Relaxed structures from a DFT study of these cases:
- the reaction Zr* + NH3(g) → Zr(NH3)* at a top Zr atom (originally bonded to 6 F) on β-ZrF4(100)
- the reaction Zr(NH3)* + 4 F* → Zr vacancy + ZrF4(NH3)(g) at a top Zr atom (originally bonded to 6 F) on β-ZrF4(100)
- the reaction Zr* + 4 F* → Zr vacancy + ZrF4(g) at a top Zr atom (originally bonded to 6 F) on β-ZrF4(100)
- the reaction Zr* + 4 F* + NH3(g) → Zr vacancy + ZrF4(NH3)(g) at a top Zr atom (originally bonded to 6 F) on β-ZrF4(100)
- the etch reaction ZrF4(s) + NH3(g) → ZrF4(NH3)(g) of bulk ZrF4 (C2/c)
- a top Zr atom (originally bonded to 6 F) carrying 1 NH3 on β-ZrF4(100)

They can include metastable forms and reference structures, such as a clean host or a free molecule. Learned potentials proposed many of the starting structures, and made any amorphous part.

A slab (F128H3NZr32), relaxed in r2SCAN+rVV10 with the first 54 atoms held:
164
Lattice="12.5928 0 0 3.1541 12.1914 0 0 0 32.5" pbc="T T F"
F 8.293 0.229 6.013
F 3.203 1.425 6
F 3.574 6.325 6.014
F 11.076 7.521 6
F 10.513 4.226 6.604
F 6.764 6.041 6.618
F 5.794 10.322 6.604
F 14.638 12.137 6.618
F 1.495 4.386 6.896
F 9.369 10.482 6.896
F 5.878 0.895 7.079
F 13.751 6.991 7.079
F 4.005 3.724 7.285
F 11.879 9.819 7.285
Zr 4.113 1.719 7.613
Zr 2.83 5.574 7.57
Zr 11.987 7.815 7.613
Zr 10.704 11.67 7.57
F 10.845 2.102 8.087
F 6.126 8.197 8.088
F 8.74 5.354 8.188
F 4.021 11.45 8.188
F 11.486 5.972 8.32
F 6.767 12.068 8.32
F 4.787 5.819 8.4
F 12.66 11.915 8.4
Zr 11.532 0.152 8.48
Zr 10.416 4.125 8.471
Zr 6.812 6.248 8.48
Zr 5.697 10.221 8.471
F 7.436 0.999 9.049
F 2.662 2.151 9
F 2.717 7.094 9.049
F 10.536 8.247 9.001
F 0.376 1.393 9.327
F 5.309 2.244 9.284
F 8.855 3.015 9.265
F 12.305 3.808 9.312
F 6.688 4.335 9.289
F 8.249 7.488 9.327
F 13.182 8.34 9.285
F 4.135 9.111 9.265
F 7.586 9.904 9.312
F 14.561 10.431 9.289
F 2.225 4.56 9.396
F 10.1 10.656 9.396
F 10.72 0.757 10.428
Zr 7.088 2.545 10.386
Zr 1.327 2.974 10.4
F 10.132 5.055 10.414
F 6.001 6.853 10.428
Zr 2.369 8.641 10.386
Zr 9.201 9.069 10.4
F 5.413 11.15 10.414
F 14.089 7.044 11.435
F 9.703 7.285 11.447
F 6.198 0.962 11.451
F 1.833 1.197 11.45
F 8.637 1.641 11.492
F 3.104 3.346 11.484
F 8.028 4.052 11.464
F 3.922 7.74 11.484
F 10.958 9.431 11.501
F 3.312 10.153 11.457
F 8.659 10.747 11.527
F 12.279 2.461 11.567
F 5.624 3.469 11.562
F 13.402 4.636 11.551
F 7.562 8.556 11.562
F 13.501 9.577 11.557
Zr 9.382 5.388 12.344
Zr 4.66 11.487 12.345
F 12.207 0.097 12.361
Zr 10.606 1.462 12.366
F 10.287 3.483 12.393
F 7.497 6.192 12.367
Zr 5.887 7.563 12.368
F 5.576 9.588 12.385
F 12.96 11.783 12.746
F 5.1 5.681 12.755
F 11.39 5.681 12.764
F 6.665 11.786 12.786
F 2.698 5.198 13.134
F 12.473 7.885 13.116
F 10.557 11.26 13.111
F 4.609 1.789 13.206
Zr 4.298 3.818 13.17
Zr 13.403 6.001 13.155
Zr 12.176 9.914 13.179
Zr 8.68 12.072 13.154
F 1.485 0.656 13.966
F 6.919 1.235 13.972
F 9.298 1.779 13.988
F 2.621 2.866 13.991
F 8.624 4.328 14.036
F 9.392 6.75 13.961
F 2.17 7.373 13.98
F 4.568 7.888 13.964
F 8.38 10.115 14.011
F 3.894 10.428 14.01
F 11.805 1.859 14.089
F 6.237 3.648 14.067
F 13.066 4.085 14.06
F 7.085 7.96 14.073
F 10.566 8.924 14.086
F 14.078 9.75 14.088
F 4.896 0.134 15.11
Zr 0.972 2.33 15.128
Zr 7.807 2.707 15.115
F 4.176 4.587 15.111
F 12.715 6.338 15.09
Zr 8.854 8.395 15.135
Zr 3.106 8.833 15.14
F 12.012 10.735 15.098
F 2.684 1.491 16.128
F 9.6 3.159 16.112
F 4.894 9.245 16.098
F 6.042 2.181 16.179
F 8.05 6.739 16.176
F 3.516 7.02 16.182
F 0.344 0.717 16.323
F 8.232 0.954 16.262
F 1.905 3.885 16.265
F 10.45 7.546 16.267
F 13.955 8.331 16.257
F 9.738 10.018 16.254
F 12.174 3.063 16.453
F 7.457 9.124 16.468
F 2.707 10.382 16.476
F 7.4 4.182 16.559
Zr 4.481 1.083 17.03
Zr 12.377 7.227 17.042
Zr 3.36 5.129 17.054
F 11.498 5.353 17.126
Zr 11.217 11.222 17.068
F 6.691 11.43 17.109
F 5.413 5.7 17.229
F 13.261 11.598 17.212
F 11.932 9.268 17.35
F 4.139 3.193 17.355
F 14.099 6.061 17.406
F 9.335 12.176 17.501
Zr 10.645 3.587 17.896
Zr 7.339 5.737 17.913
Zr 5.998 9.542 17.938
Zr 15.201 11.887 17.946
F 11.07 1.509 18.097
F 9.308 5.343 18.184
F 4.454 10.951 18.228
F 7.1 7.65 18.465
F 4.624 8.356 18.551
F 9.061 2.939 18.761
F 3.958 1.103 18.861
F 3.434 5.17 18.929
F 12.188 7.18 18.912
F 11.29 11.284 18.942
H 1.778 1.049 19.147
F 11.911 3.714 19.331
N 0.78 1.049 19.356
H 13.066 2.018 19.446
F 6.837 10.136 19.524
F 6.867 4.965 19.557
F 14.635 11.076 19.553
H 0.701 0.637 20.283

A slab (F128H3NZr32), relaxed in r2SCAN+rVV10 with the first 54 atoms held:
164
Lattice="12.5928 0 0 3.1541 12.1914 0 0 0 32.5" pbc="T T F"
F 8.293 0.229 6.013
F 3.203 1.425 6
F 3.574 6.325 6.014
F 11.076 7.521 6
F 10.513 4.226 6.604
F 6.764 6.041 6.618
F 5.794 10.322 6.604
F 14.638 12.137 6.618
F 1.495 4.386 6.896
F 9.369 10.482 6.896
F 5.878 0.895 7.079
F 13.751 6.991 7.079
F 4.005 3.724 7.285
F 11.879 9.819 7.285
Zr 4.113 1.719 7.613
Zr 2.83 5.574 7.57
Zr 11.987 7.815 7.613
Zr 10.704 11.67 7.57
F 10.845 2.102 8.087
F 6.126 8.197 8.088
F 8.74 5.354 8.188
F 4.021 11.45 8.188
F 11.486 5.972 8.32
F 6.767 12.068 8.32
F 4.787 5.819 8.4
F 12.66 11.915 8.4
Zr 11.532 0.152 8.48
Zr 10.416 4.125 8.471
Zr 6.812 6.248 8.48
Zr 5.697 10.221 8.471
F 7.436 0.999 9.049
F 2.662 2.151 9
F 2.717 7.094 9.049
F 10.536 8.247 9.001
F 0.376 1.393 9.327
F 5.309 2.244 9.284
F 8.855 3.015 9.265
F 12.305 3.808 9.312
F 6.688 4.335 9.289
F 8.249 7.488 9.327
F 13.182 8.34 9.285
F 4.135 9.111 9.265
F 7.586 9.904 9.312
F 14.561 10.431 9.289
F 2.225 4.56 9.396
F 10.1 10.656 9.396
F 10.72 0.757 10.428
Zr 7.088 2.545 10.386
Zr 1.327 2.974 10.4
F 10.132 5.055 10.414
F 6.001 6.853 10.428
Zr 2.369 8.641 10.386
Zr 9.201 9.069 10.4
F 5.413 11.15 10.414
F 6.19 0.953 11.431
F 1.835 1.195 11.449
F 14.089 7.054 11.448
F 9.719 7.285 11.443
F 8.635 1.64 11.493
F 3.098 3.339 11.49
F 8.029 4.052 11.467
F 13.392 4.643 11.544
F 3.922 7.739 11.498
F 10.951 9.448 11.51
F 13.476 9.583 11.528
F 3.307 10.147 11.457
F 8.674 10.743 11.539
F 12.282 2.459 11.563
F 5.622 3.469 11.563
F 7.58 8.545 11.574
Zr 9.386 5.394 12.341
F 5.588 9.577 12.349
Zr 4.665 11.483 12.339
F 12.212 0.091 12.357
Zr 10.61 1.464 12.366
F 10.289 3.485 12.378
F 7.497 6.191 12.367
Zr 5.888 7.561 12.371
F 5.092 5.689 12.758
F 11.386 5.675 12.786
F 6.671 11.776 12.789
F 12.957 11.788 12.757
F 2.697 5.187 13.112
F 12.471 7.878 13.132
F 4.596 1.788 13.189
Zr 4.293 3.82 13.172
Zr 13.401 5.988 13.167
Zr 12.182 9.909 13.17
F 10.562 11.273 13.174
Zr 8.686 12.086 13.152
F 6.916 1.307 13.896
F 1.503 0.65 13.964
F 9.319 1.81 13.992
F 2.644 2.86 14.035
F 8.64 4.344 14.037
F 9.386 6.769 13.962
F 2.182 7.341 13.995
F 4.592 7.904 13.999
F 14.106 9.72 13.997
F 8.364 10.118 14.015
F 3.951 10.405 13.989
F 11.82 1.849 14.07
F 6.217 3.683 14.068
F 13.095 4.067 14.051
F 7.087 7.944 14.091
F 10.562 8.94 14.081
F 4.941 0.15 15.114
Zr 0.977 2.296 15.143
Zr 7.806 2.733 15.098
F 4.149 4.617 15.114
F 12.722 6.316 15.11
Zr 8.852 8.413 15.135
Zr 3.091 8.839 15.127
F 12.079 10.698 15.127
F 8.166 0.919 16.136
F 2.676 1.478 16.17
F 6.05 2.199 16.181
F 9.514 3.147 16.208
F 8.129 6.762 16.241
F 3.493 7.042 16.213
F 13.937 8.358 16.23
F 4.789 9.288 16.242
F 15.216 10.543 16.195
F 0.296 0.701 16.305
F 1.871 3.866 16.303
F 10.485 7.59 16.259
F 9.737 10.024 16.25
F 12.101 3.107 16.355
F 7.316 4.247 16.483
F 7.416 9.139 16.46
Zr 4.506 1.117 17.047
Zr 11.222 11.244 17.032
Zr 3.335 5.136 17.052
Zr 12.377 7.241 17.06
F 6.705 11.47 17.139
F 11.452 5.386 17.195
F 5.385 5.736 17.232
F 13.243 11.935 17.18
F 4.131 3.211 17.351
F 14.078 6.065 17.418
F 11.956 9.328 17.367
F 9.378 12.158 17.481
Zr 10.768 3.488 17.946
Zr 7.311 5.73 17.898
Zr 15.139 11.741 17.915
Zr 6.023 9.628 17.991
F 9.191 5.029 18.234
F 11.823 1.636 18.339
F 4.48 11.215 18.328
F 7.032 7.653 18.449
F 14.668 10.013 18.599
F 9.378 2.405 18.74
F 4.639 8.601 18.792
F 4.282 1.131 18.913
F 3.433 5.196 18.925
F 12.198 7.261 18.93
F 11.413 11.383 18.917
F 11.616 4.053 19.537
F 6.79 4.945 19.526
F 7.002 10.184 19.505
H 10.132 0.507 19.823
N 14.113 12.126 19.995
H 13.802 11.254 20.41
H 11.516 0.441 20.677
